Relaxed structures: R-3m Sr3V2O8(0001) on Immm RbO(011)

4 cells of Sr3V2O8(0001) on 6 of RbO(011), with [10-10] along [11-1]; the film is strained by +4.5% and +1.5% in the plane and −1.6% along its normal. The learned potential PET-MAD placed the film on the substrate, for up to three pairs of terminations. DFT then relaxed up to 6 Å on each side of the interface, with the rest of the substrate held and the rest of the film rigid, and the same atoms of each slab alone.

The interface (144 O, 48 Rb, 36 Sr and 24 V atoms), relaxed in r2SCAN+rVV10:
252
Lattice="4.14 9.2067 0 -10.3501 4.6033 0 0 0 50.4" pbc="T T F"
Rb -0.013 1.628 7.153
Rb -6.223 6.231 7.153
Rb -2.083 6.231 7.153
Rb 2.057 6.231 7.153
Rb -4.153 10.835 7.153
Rb -0.013 10.835 7.153
O -8.296 4.455 7.708
O -4.156 4.455 7.708
O -0.016 4.455 7.708
O -6.226 9.058 7.708
O -2.086 9.058 7.708
O 2.054 9.058 7.708
O -8.297 5.443 8.856
O -4.157 5.443 8.856
O -0.017 5.443 8.856
O -6.227 10.047 8.856
O -2.087 10.047 8.856
O 2.053 10.047 8.856
Rb -6.222 3.648 9.398
Rb -2.082 3.648 9.398
Rb -8.292 8.251 9.398
Rb -4.152 8.251 9.398
Rb -0.012 8.251 9.398
Rb -6.222 12.854 9.398
Rb -8.28 5.509 11.72
Rb -4.14 5.509 11.72
Rb 0 5.509 11.72
Rb -6.21 10.112 11.72
Rb -2.07 10.112 11.72
Rb 2.07 10.112 11.72
O -6.21 3.704 12.256
O -2.07 3.704 12.256
O -8.28 8.307 12.256
O -4.14 8.307 12.256
O 0 8.307 12.256
O -6.21 12.911 12.256
O 0 0.08 13.412
O -6.21 4.683 13.412
O -2.07 4.683 13.412
O 2.07 4.683 13.412
O -4.14 9.287 13.412
O 0 9.287 13.412
Rb -4.14 2.878 13.949
Rb 0 2.878 13.949
Rb -6.21 7.481 13.949
Rb -2.07 7.481 13.949
Rb 2.07 7.481 13.949
Rb -4.14 12.085 13.949
Rb 0 0.149 16.261
Rb -6.21 4.752 16.261
Rb -2.07 4.752 16.261
Rb 2.07 4.752 16.261
Rb -4.14 9.356 16.261
Rb 0 9.356 16.261
O -4.14 2.947 16.797
O 0 2.947 16.797
O -6.21 7.55 16.797
O -2.07 7.55 16.797
O 2.07 7.55 16.797
O -4.14 12.154 16.797
O -8.28 3.926 17.953
O -4.14 3.926 17.953
O 0 3.927 17.953
O -6.21 8.53 17.953
O -2.07 8.53 17.953
O 2.07 8.53 17.953
Rb -6.245 11.348 18.448
Rb -2.074 2.192 18.544
Rb -4.115 6.629 18.544
Rb -8.271 6.738 18.472
Rb 0.02 6.745 18.456
Rb -2.065 11.337 18.536
Rb -8.213 4.053 20.715
Rb 0.254 4.079 20.696
Rb -2.197 8.431 20.776
Rb -6.083 8.64 20.757
Rb 1.906 8.85 20.843
O -6.285 11.531 21.115
O -0.021 6.665 21.212
O -4.041 6.589 21.52
O -8.102 7.067 21.468
O -2.372 11.296 21.546
O -1.747 2.424 21.573
Rb -4.186 3.604 21.553
O -6.169 12.605 22.145
O -0.188 7.696 22.267
O -8.126 8.01 22.642
O -2.362 1.89 22.83
O -3.839 7.362 22.792
O -2.506 12.15 22.765
Rb 0.335 1.274 23.005
Rb -4.675 10.472 22.966
Rb -1.607 5.403 23.111
Rb -6.198 6.079 23.145
Rb 2.101 6.6 23.148
Rb -0.914 9.843 23.505
Sr -7.169 3.362 25.073
Sr -8.198 8.557 25.102
Sr -2.127 1.39 25.222
Sr -3.475 7.308 25.194
O 0.097 5.718 25.337
O -7.949 5.828 25.381
O -6.477 10.535 25.394
O -5.077 5.081 25.469
O 1.504 8.108 25.452
O -4.915 2.343 25.647
O -3.712 9.931 25.613
O 0.077 2.627 25.808
O -2.554 3.834 25.822
O -1.258 8.224 25.76
O -5.705 8.009 26.03
V 0.156 7.286 26.054
O -6.232 13.735 26.063
V -4.205 3.808 26.227
V -5.302 9.68 26.271
V -9.376 5.859 26.357
O -7.495 3.444 27.403
O 2.009 4.584 27.427
O -3.01 6.476 27.379
O 1.201 10.212 27.432
Sr -0.794 4.458 27.535
Sr 3.106 7.402 27.589
Sr -1.57 10.072 27.611
Sr -6.254 6.072 27.698
O 0.353 7.036 27.748
O -4.538 3.898 27.882
O -5.356 10.139 27.886
O -8.9 6.097 27.955
V -2.969 6.739 29.041
V -8.17 9.06 29.105
V 1.494 10.304 29.084
V -3.619 12.568 29.082
O -2.383 8.32 29.432
O -1.819 2.548 29.501
O -5.27 12.592 29.547
O -4.56 6.511 29.643
O -7.036 7.85 29.561
O 2.369 8.911 29.583
O -2.847 11.137 29.63
O 0.608 4.105 29.69
O -6.95 4.739 29.743
O -1.873 5.567 29.659
O 2.678 5.996 29.704
O -0.104 10.286 29.732
Sr -4.44 3.724 30.244
Sr -9.615 6.026 30.244
Sr 0.218 7.176 30.244
Sr -4.957 9.478 30.244
Sr -1.175 4.103 31.576
Sr -6.35 6.404 31.576
Sr -1.693 9.857 31.576
Sr -6.868 12.159 31.576
O -0.948 1.216 32.202
O -3.474 2.361 32.197
O -6.123 3.518 32.202
O -8.65 4.663 32.197
O -3.732 5.274 32.217
O 1.183 5.814 32.197
O -1.466 6.97 32.202
O -8.907 7.576 32.217
O -3.992 8.115 32.197
O 0.925 8.727 32.217
O -6.641 9.272 32.202
O -4.25 11.029 32.217
V -3.074 6.781 32.769
V -8.249 9.083 32.769
V 1.584 10.234 32.769
V -3.591 12.535 32.769
O -1.167 4.086 33.967
O -6.342 6.388 33.967
O -1.684 9.84 33.967
O -6.86 12.142 33.967
Sr -4.446 3.717 34.214
Sr -9.621 6.019 34.214
Sr 0.212 7.17 34.214
Sr -4.963 9.472 34.214
O -3.073 6.81 34.46
O -8.248 9.111 34.46
O 1.585 10.262 34.46
O -3.59 12.564 34.46
V -1.163 4.112 35.658
V -6.338 6.414 35.658
V -1.68 9.866 35.658
V -6.855 12.168 35.658
O -0.246 2.775 36.227
O -2.769 3.919 36.226
O -5.421 5.077 36.227
O -0.505 5.618 36.212
O -7.945 6.221 36.226
O 1.888 7.372 36.226
O -5.681 7.92 36.212
O -0.764 8.53 36.227
O -3.287 9.673 36.226
O -5.939 10.831 36.227
O -1.023 11.373 36.212
O -6.198 13.674 36.212
Sr -3.06 6.793 36.852
Sr -8.235 9.094 36.852
Sr 1.598 10.245 36.852
Sr -3.577 12.547 36.852
Sr -4.453 3.719 38.183
Sr -9.628 6.021 38.183
Sr 0.205 7.172 38.183
Sr -4.97 9.473 38.183
O -1.871 2.645 38.676
O -7.046 4.946 38.676
O -2.389 8.399 38.676
O -7.564 10.701 38.676
O 0.478 4.183 38.831
O -2.025 5.491 38.848
O -4.697 6.485 38.831
O -7.2 7.793 38.848
O 2.632 8.944 38.848
O -0.039 9.938 38.831
O -2.543 11.245 38.848
O -5.214 12.239 38.831
V -1.167 4.082 39.309
V -6.342 6.384 39.309
V -1.685 9.836 39.309
V -6.86 12.138 39.309
O -4.29 3.372 40.577
O -9.465 5.673 40.577
O 0.368 6.824 40.577
O -4.807 9.126 40.577
Sr -2.523 1.321 40.863
Sr -7.698 3.622 40.863
Sr 2.135 4.773 40.863
Sr -3.04 7.075 40.863
O -1.263 3.852 40.977
O -6.438 6.154 40.977
O -1.78 9.606 40.977
O -6.955 11.908 40.977
V -4.379 3.761 42.233
V -9.554 6.062 42.233
V 0.278 7.213 42.233
V -4.897 9.515 42.233
O 1.077 3.122 42.574
O -4.099 5.424 42.574
O 0.559 8.876 42.574
O -4.616 11.178 42.574
O -0.749 0.958 42.781
O -5.924 3.26 42.781
O -1.266 6.713 42.781
O -6.442 9.014 42.781
O -3.194 2.804 43.003
O -8.369 5.106 43.003
O 1.464 6.257 43.003
O -3.711 8.558 43.003
Sr -1.107 4.235 43.218
Sr -6.283 6.536 43.218
Sr -1.625 9.989 43.218
Sr -6.8 12.29 43.218

The strained slab of R-3m Sr3V2O8(0001) alone (96 O, 36 Sr and 24 V atoms), relaxed in r2SCAN+rVV10:
156
Lattice="4.14 9.2067 0 -10.3501 4.6033 0 0 0 32" pbc="T T F"
Sr -2.92 7.114 6.991
Sr -8.106 9.405 6.984
Sr 1.621 10.04 7.012
Sr -3.665 12.386 7.005
O -3.2 4.682 7.188
O -8.368 6.956 7.174
O -0.638 8.363 7.221
O -5.816 10.665 7.213
O -4.642 2.244 7.313
O -9.934 4.583 7.325
O -0.119 5.612 7.539
O 1.953 7.438 7.601
O -5.281 7.913 7.552
O -3.225 9.767 7.624
O -0.798 2.439 7.723
O -5.99 4.67 7.696
V 0.667 1.573 7.941
V -4.496 3.846 7.925
V 0.31 7.189 8.039
V -4.867 9.498 8.047
O -2.818 6.752 9.24
O -8.005 9.058 9.231
Sr -1.505 4.299 9.339
Sr -6.666 6.574 9.332
O 1.341 10.095 9.266
O -3.884 12.425 9.262
Sr -1.309 9.819 9.406
Sr -6.526 12.093 9.434
O -4.11 3.727 9.593
O -9.271 6.05 9.598
O 0.055 7.428 9.692
O -5.145 9.743 9.695
V -3.078 6.862 10.907
V -8.256 9.16 10.901
V 1.659 10.226 10.918
V -3.532 12.527 10.911
O -1.786 2.538 11.348
O 0.425 4.526 11.302
O -6.972 4.837 11.348
O -4.75 6.832 11.299
O -2.451 11.268 11.345
O -2.385 8.345 11.444
O 2.735 8.969 11.371
O -7.569 10.648 11.44
O -2.276 5.491 11.549
O -7.445 7.794 11.541
O 0.101 10.024 11.597
O -5.079 12.315 11.608
Sr -4.428 3.721 12.046
Sr -9.603 6.022 12.046
Sr 0.23 7.173 12.046
Sr -4.945 9.475 12.046
Sr -1.163 4.1 13.378
Sr -6.338 6.402 13.378
Sr -1.681 9.854 13.378
Sr -6.856 12.156 13.378
O -0.936 1.213 14.004
O -3.462 2.358 13.999
O -6.111 3.515 14.004
O -8.638 4.66 13.999
O -3.72 5.272 14.019
O 1.195 5.811 13.999
O -1.454 6.967 14.004
O -8.895 7.573 14.019
O -3.98 8.112 13.999
O 0.937 8.724 14.019
O -6.629 9.269 14.004
O -4.238 11.026 14.019
V -3.062 6.778 14.571
V -8.237 9.08 14.571
V 1.596 10.231 14.571
V -3.579 12.532 14.571
O -1.155 4.083 15.769
O -6.33 6.385 15.769
O -1.672 9.837 15.769
O -6.848 12.139 15.769
Sr -4.434 3.714 16.016
Sr -9.609 6.016 16.016
Sr 0.224 7.167 16.016
Sr -4.952 9.469 16.016
O -3.061 6.807 16.262
O -8.236 9.108 16.262
O 1.597 10.259 16.262
O -3.578 12.561 16.262
V -1.151 4.109 17.46
V -6.326 6.411 17.46
V -1.668 9.863 17.46
V -6.843 12.165 17.46
O -0.234 2.772 18.029
O -2.758 3.916 18.028
O -5.409 5.074 18.029
O -0.493 5.615 18.014
O -7.933 6.218 18.028
O 1.9 7.369 18.028
O -5.668 7.917 18.014
O -0.752 8.527 18.029
O -3.275 9.67 18.028
O -5.927 10.828 18.029
O -1.011 11.37 18.014
O -6.186 13.671 18.014
Sr -3.048 6.79 18.654
Sr -8.223 9.091 18.654
Sr 1.61 10.242 18.654
Sr -3.565 12.544 18.654
Sr -4.441 3.716 19.985
Sr -9.616 6.018 19.985
Sr 0.217 7.169 19.985
Sr -4.958 9.47 19.985
O -1.859 2.642 20.478
O -7.034 4.943 20.478
O -2.377 8.396 20.478
O -7.552 10.698 20.478
O 0.49 4.18 20.633
O -4.685 6.482 20.633
O -0.027 9.935 20.633
O -5.202 12.236 20.633
O -2.013 5.488 20.65
O -7.189 7.79 20.65
O 2.644 8.941 20.65
O -2.531 11.242 20.65
V -1.155 4.079 21.111
V -6.33 6.381 21.111
V -1.673 9.833 21.111
V -6.848 12.135 21.111
O -4.278 3.369 22.379
O -9.453 5.67 22.379
O 0.38 6.821 22.379
O -4.795 9.123 22.379
Sr -2.511 1.318 22.665
Sr -7.686 3.619 22.665
Sr -3.028 7.072 22.665
Sr -8.204 9.373 22.665
O -1.251 3.849 22.779
O -6.426 6.151 22.779
O -1.768 9.603 22.779
O -6.943 11.905 22.779
V -4.367 3.758 24.035
V -9.542 6.059 24.035
V 0.29 7.21 24.035
V -4.885 9.512 24.035
O 1.089 3.119 24.376
O -4.087 5.421 24.376
O 0.571 8.873 24.376
O -4.604 11.175 24.376
O -0.737 0.955 24.583
O -5.912 3.257 24.583
O -1.254 6.71 24.583
O -6.43 9.011 24.583
O -3.182 2.801 24.805
O -8.357 5.103 24.805
O 1.476 6.254 24.805
O -3.699 8.555 24.805
Sr -1.095 4.232 25.02
Sr -6.271 6.533 25.02
Sr -1.613 9.986 25.02
Sr -6.788 12.287 25.02
